Relaxed surfaces of Y3HgTe2 (Immm)

Miller indices refer to the conventional cell with roughly a = 4.2 Å, b = 6.2 Å, c = 13.5 Å. A slab's termination, or an adsorbate's site, needn't be the most stable one. Unless it was free, the lattice is the bulk crystal's, which may come from another functional.

A (103) slab with H added as an adsorbate (1 H, 3 Hg, 6 Te and 9 Y atoms), relaxed in RPBE with the first 12 atoms held:
19
Lattice="6.2372 0 0 -3.1186 9.3201 0 0 0 21.6107" pbc="T T F"
Te 3.119 6.609 6.146
Te 3.119 0.432 6.172
Hg 0 3.53 6.579
Y 3.119 3.508 6.627
Y 0 6.668 6.587
Y 0 0.385 6.653
Y 3.119 6.943 9.435
Te 0 6.766 9.533
Hg 0 0.616 9.555
Y 3.119 0.616 9.555
Te 3.119 3.786 9.577
Y 0 3.609 9.675
Y 0.053 0.798 12.433
Y 0.462 6.903 12.529
Hg 3.608 7.044 12.52
Y 2.928 3.926 12.553
Te 3.18 0.742 12.89
Te -0.187 3.836 12.905
H 2.119 5.74 13.532

A (103) slab with H added as an adsorbate (1 H, 3 Hg, 6 Te and 9 Y atoms), relaxed in RPBE with the first 12 atoms held:
19
Lattice="6.2372 0 0 -3.1186 9.3201 0 0 0 21.6107" pbc="T T F"
Te 3.119 6.609 6.146
Te 3.119 0.432 6.172
Hg 0 3.53 6.579
Y 3.119 3.508 6.627
Y 0 6.668 6.587
Y 0 0.385 6.653
Y 3.119 6.943 9.435
Te 0 6.766 9.533
Hg 0 0.616 9.555
Y 3.119 0.616 9.555
Te 3.119 3.786 9.577
Y 0 3.609 9.675
Y 0 0.701 12.416
Y 0 6.911 12.493
Hg 3.119 6.908 12.529
Y 3.119 3.756 12.575
Te 3.119 0.654 12.938
Te 0 3.814 12.922
H 3.119 5.43 13.893

A (103) slab with H added as an adsorbate (1 H, 3 Hg, 6 Te and 9 Y atoms), relaxed in RPBE with the first 12 atoms held:
19
Lattice="6.2372 0 0 -3.1186 9.3201 0 0 0 21.6107" pbc="T T F"
Te 3.119 6.609 6.146
Te 3.119 0.432 6.172
Hg 0 3.53 6.579
Y 3.119 3.508 6.627
Y 0 6.668 6.587
Y 0 0.385 6.653
Y 3.119 6.943 9.435
Te 0 6.766 9.533
Hg 0 0.616 9.555
Y 3.119 0.616 9.555
Te 3.119 3.786 9.577
Y 0 3.609 9.675
Y 0 0.946 12.507
Y 3.119 3.988 12.503
Hg 3.119 7.081 12.488
Y 0 7.151 12.461
Te 3.119 0.904 12.919
Te 0 4.05 12.949
H 3.119 8.506 13.795

A (103) slab (3 Hg, 6 Te and 9 Y atoms), relaxed in RPBE with the first 12 atoms held:
18
Lattice="6.2372 0 0 -3.1186 9.3201 0 0 0 21.6107" pbc="T T F"
Te 3.119 6.609 6.146
Te 3.119 0.432 6.172
Hg 0 3.53 6.579
Y 3.119 3.508 6.627
Y 0 6.668 6.587
Y 0 0.385 6.653
Y 3.119 6.943 9.435
Te 0 6.766 9.533
Hg 0 0.616 9.555
Y 3.119 0.616 9.555
Te 3.119 3.786 9.577
Y 0 3.609 9.675
Y -0.031 0.858 12.457
Y 3.11 3.886 12.522
Hg 3.107 7.026 12.527
Y -0.012 7.053 12.483
Te 3.087 0.806 12.952
Te -0.009 3.953 12.962
